Relaxed structures from a DFT study of interstitial F in amorphous In-Ga oxide (In:Ga = 1:1)

They can include metastable forms and reference structures, such as a clean host or a free molecule. Learned potentials proposed many of the starting structures, and made any amorphous part.

A periodic cell (FGa36In36O108, charge -1), relaxed in r2SCAN:
181
Lattice="13.1988 0 0 0 13.1988 0 0 0 13.1988" pbc="T T T"
Ga 7.462 12.228 0.098
O 11.805 3.155 0.233
O 6.434 3.455 0.219
In 12.387 9.654 0.194
In 7.029 7.508 0.279
In 4.9 10.033 0.276
Ga 10.494 12.931 0.316
Ga 6.009 1.617 0.519
Ga 5.145 4.755 0.534
O 2.993 6.343 0.452
O 9.047 6.891 0.615
O 2.988 9.184 0.606
O 11.821 11.721 0.797
O 1.549 11.881 0.985
O 12.973 1.133 1.249
O 1.172 4.589 1.183
In 12.305 4.963 1.191
In 8.625 3.13 1.327
O 6.597 9.226 1.374
O 9.903 1.13 1.46
O 5.96 6.096 1.553
O 4.071 11.198 1.713
Ga 0.004 12.585 1.672
O 4.789 0.942 1.766
O 11.99 6.902 1.845
O 0.523 9.451 1.826
Ga 11.46 2.176 1.887
O 4.029 4.045 1.91
Ga 10.21 7.504 1.901
O 10.666 9.281 1.872
Ga 2.321 10.353 1.89
O 7.139 12.21 1.901
O 7.223 1.897 2.249
O 10.517 4.009 2.166
In 2.704 5.781 2.485
Ga 4.028 2.337 2.644
Ga 13.149 8.007 2.851
In 5.279 12.265 2.931
O 8.016 4.345 2.985
Ga 6.954 9.246 3.131
In 8.33 0.314 3.2
O 2.384 1.782 3.32
F 12.965 3.905 3.268
Ga 5.834 6.233 3.421
O 12.995 12.271 3.448
O 1.112 6.763 3.487
O 9.78 6.755 3.537
O 10.029 12.352 3.526
Ga 9.673 4.904 3.6
O 4.152 7.028 3.556
O 11.611 1.695 3.654
O 2.436 10.142 3.738
In 10.589 10.318 3.652
Ga 6.866 3.112 3.821
Ga 1.297 3.148 3.888
O 6.991 7.572 3.903
O 8.548 9.707 4.14
O 5.671 10.169 4.071
O 5.109 2.478 4.152
O 2.471 4.507 4.238
O 12.469 9.007 4.259
Ga 11.543 13.133 4.292
O 6.997 12.515 4.615
O 8.057 1.939 4.717
O 6.018 4.833 4.682
In 3.993 8.895 4.666
In 0.65 10.767 4.652
O 4.26 12.9 4.651
O 10.491 4.256 5.078
In 2.528 0.755 5.229
In 8.738 7.683 5.178
O 11.576 11.059 5.423
O 0.77 2.29 5.461
In 11.857 2.685 5.533
In 4.24 3.83 5.533
In 1.395 6.206 5.513
In 7.392 10.681 5.723
O 2.523 7.993 5.793
O 1.345 12.437 5.837
Ga 5.665 13.097 5.788
O 11.425 0.569 5.995
O 8.427 5.852 6.006
O 13.194 4.683 6.335
In 12.128 9.048 6.443
Ga 7.759 1.901 6.529
O 10.248 8.298 6.473
O 3.22 2.198 6.617
O 4.993 9.555 6.621
Ga 9.636 4.461 6.707
O 2.856 5.058 6.714
Ga 6.824 5.247 6.675
O 5.451 6.73 6.724
O 0.791 10.083 6.689
O 5.98 1.396 6.753
O 7.634 8.827 6.849
O 8.023 3.606 7.039
O 0.197 7.392 7.041
O 8.997 11.278 7.144
O 6.264 11.843 7.154
In 10.952 12.134 7.181
In 1.516 3.388 7.28
O 5.384 4.208 7.282
O 10.904 3.068 7.361
Ga 1.868 8.671 7.41
Ga 1.838 11.666 7.427
O 3.673 12.605 7.411
Ga 5.992 8.273 7.521
O 8.747 0.887 7.685
Ga 4.041 6.034 7.742
Ga 4.653 10.997 7.793
In 12.354 5.765 7.993
O 10.293 5.516 8.107
O 2.918 10.238 8.075
In 9.38 9.306 8.15
O 11.457 10.22 8.2
In 4.473 1.221 8.269
O 2.94 7.41 8.373
Ga 10.194 1.837 8.468
O 7.182 5.575 8.623
In 7.812 12.371 8.657
O 11.251 0.324 8.821
O 1.006 4.831 8.863
O 0.905 12.118 8.973
O 1.216 2.17 9.05
Ga 5.789 4.195 9.139
Ga 8.848 6.08 9.144
O 4.388 2.935 9.365
O 5.861 8.183 9.352
O 1.107 9.018 9.373
O 4.47 5.52 9.497
O 6.241 0.358 9.628
O 9.375 7.779 9.601
O 8.25 10.456 9.676
O 4.98 10.801 9.679
Ga 1.485 0.487 9.779
In 1.535 6.837 9.752
In 12.816 10.437 9.849
O 12.581 6.82 9.87
O 3.322 0.549 10.021
O 9.59 2.478 10.077
In 2.956 9.802 10.179
Ga 0.817 3.66 10.283
O 8.84 12.981 10.422
O 6.789 3.391 10.506
Ga 10.677 13.096 10.514
In 6.607 9.623 10.674
O 11.163 11.345 10.739
In 7.765 1.538 10.801
O 12.372 3.059 10.754
O 9.027 5.409 10.907
In 4.95 6.928 10.861
In 4.857 12.59 11.016
O 2.954 7.843 11.133
In 3.766 2.493 11.259
O 1.139 5.451 11.442
O 0.951 0.187 11.549
In 10.6 3.783 11.493
In 9.545 10.305 11.489
Ga 12.77 6.57 11.677
O 3.239 11.248 11.701
O 1.736 2.948 11.818
Ga 7.51 4.472 11.8
In 9.726 7.235 11.787
O 0.486 10.454 11.809
O 8.143 8.768 11.963
O 11.032 8.852 12.012
O 11.154 0.712 12.078
O 6.398 5.922 12.116
O 5.451 8.517 12.14
O 6.2 11.317 12.245
O 4.854 1.111 12.271
O 3.96 4.344 12.308
Ga 1.583 11.815 12.33
In 13.053 1.777 12.415
O 11.361 5.697 12.407
O 8.866 3.438 12.558
O 0.399 7.8 12.736
O 7.444 0.817 12.802
Ga 2.193 4.709 12.846
Ga 2.228 7.829 12.904
O 9.19 11.693 13.041

A periodic cell (FGa36In36O108, charge -1), relaxed in HSE06:
181
Lattice="13.1988 0 0 0 13.1988 0 0 0 13.1988" pbc="T T T"
Ga 7.446 12.239 0.09
O 11.814 3.146 0.234
O 6.419 3.441 0.229
In 12.401 9.654 0.177
In 7.037 7.493 0.284
In 4.932 10.01 0.302
Ga 10.493 12.924 0.305
Ga 5.982 1.616 0.509
O 2.988 6.352 0.463
Ga 5.138 4.737 0.555
O 9.052 6.908 0.616
O 3 9.2 0.574
O 11.806 11.705 0.793
O 1.533 11.871 0.963
O 12.964 1.11 1.226
O 1.159 4.622 1.167
In 12.3 4.954 1.185
In 8.633 3.097 1.339
O 9.913 1.128 1.438
O 6.602 9.195 1.391
O 5.965 6.082 1.558
O 4.072 11.2 1.691
Ga 13.189 12.567 1.661
O 4.778 0.965 1.777
O 0.528 9.429 1.798
Ga 11.468 2.16 1.881
O 4.005 4.049 1.92
O 11.992 6.886 1.857
Ga 10.215 7.492 1.913
O 10.667 9.264 1.912
Ga 2.32 10.351 1.862
O 7.107 12.219 1.891
O 10.532 3.99 2.166
O 7.233 1.878 2.258
In 2.691 5.784 2.489
Ga 4.015 2.351 2.664
Ga 13.149 8.007 2.849
In 5.254 12.267 2.919
O 8.043 4.303 2.998
In 8.296 0.289 3.214
F 12.984 3.873 3.25
Ga 6.94 9.232 3.152
O 2.382 1.802 3.372
Ga 5.83 6.233 3.427
O 12.974 12.24 3.433
O 9.776 6.73 3.541
O 1.122 6.776 3.496
O 10 12.343 3.511
O 11.61 1.662 3.646
Ga 9.695 4.88 3.599
O 4.152 7.031 3.552
O 2.432 10.137 3.709
In 10.567 10.315 3.655
Ga 6.872 3.097 3.826
Ga 1.296 3.164 3.948
O 6.999 7.56 3.911
O 5.639 10.149 4.058
O 5.105 2.509 4.157
O 8.532 9.701 4.152
O 2.474 4.522 4.254
O 12.498 9.025 4.256
Ga 11.523 13.098 4.277
In 0.666 10.769 4.635
O 6.992 12.476 4.625
O 4.276 12.918 4.641
O 8.026 1.902 4.731
O 6.028 4.84 4.686
In 3.979 8.896 4.654
O 10.504 4.228 5.08
In 2.558 0.764 5.247
In 8.743 7.671 5.179
O 11.543 11.058 5.405
O 0.733 2.32 5.505
In 11.818 2.619 5.532
In 4.255 3.85 5.548
In 1.412 6.229 5.518
In 7.419 10.678 5.741
O 2.527 8.008 5.799
O 1.376 12.441 5.808
Ga 5.667 13.067 5.8
O 11.401 0.533 5.977
O 8.448 5.862 6.039
O 0.036 4.757 6.351
In 12.126 9.069 6.421
Ga 7.74 1.899 6.542
O 10.244 8.333 6.454
O 3.21 2.22 6.618
O 4.987 9.547 6.631
Ga 9.657 4.455 6.709
O 2.881 5.067 6.722
Ga 6.844 5.244 6.693
O 0.791 10.106 6.668
O 5.972 1.368 6.761
O 5.469 6.721 6.76
O 7.639 8.834 6.853
O 8.04 3.604 7.016
O 0.196 7.443 7.044
O 8.996 11.281 7.167
O 6.273 11.823 7.161
In 10.943 12.122 7.178
In 1.51 3.422 7.282
O 5.413 4.191 7.287
O 10.889 3.034 7.353
Ga 1.853 8.685 7.41
Ga 1.837 11.675 7.41
O 3.691 12.611 7.395
Ga 6 8.281 7.524
O 8.713 0.895 7.714
Ga 4.044 6.05 7.758
Ga 4.652 10.992 7.793
In 12.381 5.811 7.993
O 10.332 5.506 8.104
O 2.91 10.253 8.068
In 9.386 9.307 8.152
O 11.468 10.227 8.178
In 4.469 1.232 8.268
O 2.925 7.414 8.372
Ga 10.171 1.831 8.485
O 7.217 5.558 8.633
In 7.803 12.363 8.669
O 11.22 0.31 8.813
O 1.01 4.845 8.875
O 0.897 12.148 8.942
O 1.21 2.19 9.04
Ga 5.805 4.199 9.144
Ga 8.883 6.077 9.138
O 4.423 2.927 9.388
O 5.875 8.191 9.356
O 1.114 9.044 9.377
O 4.496 5.531 9.502
O 6.232 0.342 9.639
O 9.401 7.778 9.587
O 8.246 10.451 9.686
O 4.972 10.793 9.679
Ga 1.485 0.506 9.762
In 1.546 6.853 9.765
In 12.821 10.461 9.824
O 12.609 6.835 9.874
O 3.319 0.561 9.997
O 9.586 2.472 10.102
In 2.963 9.806 10.164
Ga 0.813 3.665 10.28
O 8.827 12.988 10.415
O 6.814 3.396 10.511
Ga 10.661 13.071 10.506
In 6.606 9.629 10.68
O 11.13 11.314 10.695
In 7.746 1.529 10.787
O 12.37 3.076 10.77
O 9.052 5.418 10.904
In 4.978 6.94 10.856
In 4.833 12.59 11.011
O 2.977 7.853 11.122
In 3.758 2.499 11.263
O 1.156 5.467 11.44
O 0.952 0.209 11.529
In 10.598 3.783 11.507
In 9.539 10.291 11.503
O 3.197 11.272 11.645
Ga 12.784 6.568 11.678
O 1.736 2.957 11.805
Ga 7.525 4.483 11.799
In 9.726 7.234 11.794
O 0.439 10.492 11.792
O 8.143 8.758 11.952
O 11.17 0.675 12.061
O 6.415 5.928 12.11
O 5.467 8.516 12.145
O 11.009 8.85 12.055
O 4.819 1.102 12.27
O 3.955 4.333 12.331
O 6.178 11.317 12.251
Ga 1.563 11.829 12.307
In 13.043 1.774 12.403
O 11.378 5.698 12.405
O 8.878 3.499 12.599
O 0.419 7.82 12.702
O 7.414 0.823 12.786
Ga 2.193 4.72 12.847
Ga 2.243 7.831 12.893
O 9.172 11.705 13.023

A periodic cell (Ga36In36O108), relaxed in r2SCAN:
180
Lattice="13.1988 0 0 0 13.1988 0 0 0 13.1988" pbc="T T T"
O 6.399 3.513 0.101
Ga 7.47 12.269 0.088
In 12.373 9.653 0.203
In 4.877 10.081 0.239
In 7.005 7.555 0.253
Ga 10.5 12.948 0.361
Ga 6.072 1.677 0.492
Ga 5.136 4.808 0.491
O 2.904 6.35 0.494
O 9.009 6.919 0.596
O 2.966 9.216 0.589
O 11.851 11.764 0.819
O 1.55 11.933 1.021
O 1.238 4.421 1.227
O 12.952 1.241 1.266
In 8.918 3.04 1.252
O 11.015 3.634 1.353
O 6.569 9.267 1.356
O 5.949 6.133 1.544
O 9.957 1.076 1.555
O 4.858 0.971 1.736
O 4.073 11.22 1.716
Ga 0.006 12.633 1.708
O 11.973 6.925 1.837
O 10.692 9.277 1.825
O 0.531 9.458 1.832
O 4.066 4.053 1.883
In 12.576 4.987 1.863
Ga 10.182 7.504 1.862
Ga 2.333 10.377 1.902
O 7.169 12.258 1.894
O 7.307 1.987 2.134
Ga 11.637 2.145 2.261
In 2.757 5.752 2.51
Ga 4.06 2.339 2.621
O 8.288 4.28 2.895
Ga 13.149 8.029 2.856
In 5.305 12.301 2.913
Ga 6.921 9.299 3.113
In 8.402 0.352 3.172
O 2.45 1.755 3.334
O 12.841 3.489 3.312
Ga 5.811 6.294 3.399
O 0.961 6.587 3.419
O 13.013 12.386 3.49
O 9.778 6.902 3.561
O 4.124 7.05 3.566
In 10.604 10.28 3.623
O 9.998 12.267 3.606
Ga 6.929 3.133 3.685
O 2.421 10.14 3.746
O 11.19 1.557 3.891
Ga 1.318 3.104 3.869
O 6.969 7.625 3.895
O 5.173 2.502 4.104
Ga 9.309 5.196 4.069
O 8.539 9.751 4.114
O 5.662 10.22 4.072
O 2.494 4.482 4.237
O 12.469 9.015 4.261
Ga 11.486 12.997 4.482
O 6.114 4.84 4.572
O 7.037 12.564 4.606
O 4.287 12.915 4.646
O 8.06 1.964 4.65
In 3.995 8.933 4.686
In 0.651 10.807 4.661
O 10.558 4.324 5.065
In 8.7 7.84 5.204
In 2.556 0.75 5.256
O 11.61 11.083 5.414
O 0.857 2.257 5.511
In 11.96 2.712 5.487
In 4.271 3.788 5.511
In 1.405 6.16 5.506
O 8.474 5.829 5.717
In 7.485 10.779 5.706
O 2.502 7.966 5.759
Ga 5.688 13.104 5.779
O 1.386 12.419 5.857
O 11.584 0.523 6.159
O 0.031 4.666 6.354
Ga 7.781 1.919 6.46
Ga 6.872 5.236 6.55
O 10.245 8.334 6.493
In 12.144 9.034 6.452
O 5.463 6.736 6.642
O 4.959 9.537 6.621
O 6.022 1.398 6.747
O 3.268 2.188 6.651
O 2.891 5.033 6.709
O 0.791 10.072 6.688
Ga 9.768 4.382 6.752
O 7.635 8.88 6.84
O 8.102 3.639 6.929
O 0.203 7.383 7.029
O 6.291 11.838 7.145
O 5.472 4.171 7.19
O 9.059 11.312 7.165
In 1.553 3.361 7.331
In 11.059 12.103 7.29
O 11.02 3.058 7.35
Ga 1.87 8.663 7.393
O 3.698 12.604 7.425
Ga 5.997 8.269 7.488
Ga 1.854 11.66 7.452
O 8.78 0.911 7.622
Ga 4.044 6.082 7.686
Ga 4.667 10.995 7.784
In 12.388 5.771 8.001
O 10.299 5.534 8.101
O 2.924 10.226 8.075
In 9.389 9.359 8.169
O 11.49 10.202 8.236
In 4.515 1.22 8.274
Ga 10.253 1.791 8.392
O 7.229 5.644 8.428
O 2.92 7.405 8.365
In 7.834 12.421 8.646
O 11.315 0.35 8.895
O 1.004 4.802 8.903
Ga 5.798 4.209 9.046
O 0.922 12.107 8.999
O 1.102 2.171 9.128
Ga 8.823 6.151 9.095
O 4.37 2.975 9.319
O 5.883 8.198 9.321
O 4.542 5.563 9.414
O 1.112 9.026 9.394
O 6.259 0.392 9.612
O 9.394 7.817 9.579
O 8.261 10.513 9.684
O 4.979 10.824 9.676
Ga 1.488 0.485 9.798
In 1.526 6.851 9.778
O 9.621 2.548 9.947
O 12.599 6.804 9.878
In 12.825 10.426 9.91
O 3.323 0.583 10.022
In 2.962 9.818 10.183
O 6.807 3.441 10.412
Ga 0.792 3.675 10.361
O 8.874 13.062 10.398
Ga 10.702 13.146 10.571
In 6.604 9.656 10.651
In 7.799 1.608 10.781
In 4.936 6.955 10.83
O 11.184 11.395 10.774
O 8.864 5.476 10.854
In 4.872 12.628 11.013
O 12.379 3.214 11.147
O 2.943 7.838 11.145
In 3.797 2.54 11.238
In 10.451 3.976 11.256
O 1.123 5.435 11.475
In 9.546 10.342 11.493
O 0.95 0.157 11.571
Ga 12.735 6.513 11.713
O 3.26 11.263 11.717
Ga 7.413 4.464 11.825
In 9.707 7.271 11.76
O 1.75 2.916 11.854
O 8.131 8.8 11.94
O 0.508 10.442 11.856
O 11.024 8.899 11.993
O 11.162 0.787 12.145
O 6.332 5.957 12.12
O 5.431 8.564 12.103
O 4.897 1.163 12.243
O 11.206 5.737 12.234
O 6.209 11.36 12.235
O 3.931 4.415 12.266
In 13.092 1.731 12.438
Ga 1.605 11.802 12.368
O 8.851 3.404 12.452
O 0.361 7.783 12.737
O 7.488 0.852 12.77
Ga 2.181 4.702 12.866
Ga 2.189 7.849 12.916
O 9.203 11.73 13.035
